Relaxed point defects in NaGaSi2O6 (P43212)

Each is one defect in a periodic cell, named by the atoms that it adds and removes. Nearby atoms may have rearranged, and its site needn't be the most stable one. Unless it was free, the lattice is the bulk crystal's, which may come from another functional.

One interstitial Na atom (Ga4Na5O24Si8), relaxed in r2SCAN with the lattice free:
41
Lattice="7.5331 -0.0556 0.0002 -0.0553 7.6043 0.0073 0.0001 0.0098 9.5653" pbc="T T T"
O 3.362 5.344 0.157
Na 5.455 6.857 0.306
O 3.216 0.28 0.478
Si 6.58 2.671 0.462
O 6.67 1.111 0.824
O 2.848 2.713 1.485
O 6.733 3.581 1.787
Si 2.913 1.136 1.856
O 6.763 6.167 2.063
Ga 7.316 0.305 2.344
Na 2.573 4.971 2.352
O 1.587 0.58 2.594
Si 6.382 4.795 2.827
O 4.16 0.814 2.866
O 4.812 4.751 3.223
O 6.585 0.982 3.893
Si 5.011 1.033 4.241
O 7.274 4.567 4.171
O 2.306 4.411 4.529
Na 1.258 1.092 4.786
Ga 4.104 4.109 4.788
O 4.53 2.348 5.057
Si 0.942 4.903 5.235
O 4.581 7.428 5.3
O 0.922 6.457 5.694
O 4.619 4.962 6.334
O 0.628 3.984 6.568
Si 4.685 6.536 6.639
O 0.677 1.412 6.952
Na 4.444 1.746 7.275
Ga 0.316 7.234 7.259
O 6.034 6.817 7.527
Si 1.095 2.811 7.626
O 3.484 7.059 7.636
Na 6.303 4.483 7.747
O 2.663 2.904 7.965
O 1.123 6.591 8.773
O 0.238 3.16 8.976
Si 2.697 6.677 9.039
O 5.23 3.023 9.166
Ga 3.466 3.509 9.506
